Relaxed point defects in ZrZn2 (Fd-3m)

Each is one defect in a periodic cell, named by the atoms that it adds and removes. Nearby atoms may have rearranged, and its site needn't be the most stable one. Unless it was free, the lattice is the bulk crystal's, which may come from another functional.

One interstitial H atom (HZn32Zr16, net moment 16.4 μB), relaxed in r2SCAN with the lattice free:
49
Lattice="-7.3561 7.3537 -0.0072 -0.0072 -7.3537 -7.3561 -7.3664 -0.0175 7.3664" pbc="T T T"
Zn -5.518 -1.838 -7.346
Zn -3.676 -5.522 -5.498
Zn -5.513 -3.677 -5.502
Zn -7.358 -1.837 -5.506
Zn -9.197 0.001 -5.502
Zr -0.914 -4.593 -4.587
Zr -4.601 -0.926 -4.587
Zn -5.528 -5.521 -3.662
Zn -3.679 -3.687 -3.662
Zn -9.196 -1.85 -3.669
Zn -1.843 -1.838 -3.659
Zn -7.362 0.001 -3.667
Zn -5.502 1.833 -3.66
Zr -6.435 -2.759 -2.736
Zr -10.124 0.906 -2.74
Zn -7.345 -5.538 -1.804
Zn -9.178 -3.645 -1.761
Zn -11.042 -1.855 -1.822
Zn -3.684 -1.859 -1.817
Zn -12.88 -0.02 -1.826
Zn -5.526 -0.011 -1.821
Zn -7.359 1.831 -1.832
Zn -9.195 3.667 -1.83
Zr -4.6 -4.611 -0.901
Zr -8.28 -0.926 -0.898
Zr -0.914 -0.926 -0.9
Zr -4.613 2.76 -0.888
Zn -7.351 -3.699 0.032
Zn -5.523 -1.847 0.022
Zn -11.038 -0.02 0.015
Zn -3.68 -0.011 0.024
Zn -9.195 1.833 0.02
Zn -1.841 1.833 0.001
Zn -7.355 3.677 0.004
Zr -10.126 -2.772 0.946
Zr -13.802 0.9 0.937
Zr -6.435 0.907 0.934
Zr -10.121 4.594 0.927
Zn -11.053 1.815 1.837
Zn -12.889 3.655 1.843
Zn -7.366 -1.848 1.865
Zn -9.204 -0.003 1.87
Zr -8.237 2.761 2.736
Zr -4.603 -0.926 2.779
Zn -7.372 -0.003 3.703
Zn -11.096 3.709 3.669
H -9.576 2.578 4.075
Zr -13.804 4.582 4.618
Zr -10.152 0.856 4.651
